Computed properties of PdAu3Sb6 (P3m1)

This crystal was built from PdAu3Sn6 (P3m1; itself a constructed crystal) by replacing Sn by Sb.

How was it computed?
The geometry is from PBEsol (GPAW, 550 eV cutoff) under symmetry constraints. Values from the machine-learned potential MACE-MPA-0 and r2SCAN (VASP) follow a separate relaxation.

Computing times, on virtual CPUs of a shared AMD EPYC server
Method | k-points | One run
PBEsol (GPAW) | 8×8×3 | 1.8 min on 8 CPUs
r2SCAN-L (VASP) | 8×8×3 | not given
r2SCAN (VASP) | 8×8×3 | not given
MACE-MPA-0 | n/a | under 1 s on 1 CPU
PBEsol+DMFT (w2dynamics) | 8×8×2 | not given
One run is the wall time to compute the 10-atom cell from scratch, at fixed geometry with those k-points, plus any analysis of its bands, orbitals and charges, which differs between methods. DMFT's k-points and times are for primitive cells, which can have fewer atoms, and one run covers its bands and all the iterations of its loop.

The density of states is a broadened average over interpolated bands, and can be 20% or more from the value at the Fermi level itself.

What does the calculation predict?
Property | Method and value
Formation energy (eV/atom) | PBEsol gives −0.080, MACE-MPA-0 gives −0.077, r2SCAN gives −0.011
Volume per atom (Å³) | PBEsol gives 23.90, MACE-MPA-0 gives 25.17, r2SCAN gives 24.53
Density of states at E_F (states/eV per atom) | PBEsol gives 0.55, r2SCAN gives 0.55

It has no band gap in PBEsol. Dynamical mean-field theory (PBEsol+DMFT in w2dynamics; U = 5.1 eV and J = 0.7 eV on Pd d; a static U of 2 eV on Sb p) describes the paramagnet at 600 K. Such results depend on U and J, and some true Mott insulators stay metals. The paramagnet is a Fermi liquid. It has a mass enhancement of 1.0 and no large unscreened d moment.

What is known of its stability?
At 0 K, MACE-MPA-0 finds almost no stiffness against one strain.

Where are the atoms?
The crystal is trigonal (P3m1). Its primitive cell in POSCAR format:
PdAu3Sb6
1.0
-2.2871 -3.9614 0
4.5742 0 0
0 0 13.1904
Pd Sb Au
1 6 3
Direct
0 0 0.9981
0 0 0.433
0 0 0.791
0.3333 0.6667 0.2783
0.3333 0.6667 0.943
0.6667 0.3333 0.0975
0.6667 0.3333 0.6118
0 0 0.2108
0.3333 0.6667 0.5024
0.3333 0.6667 0.7189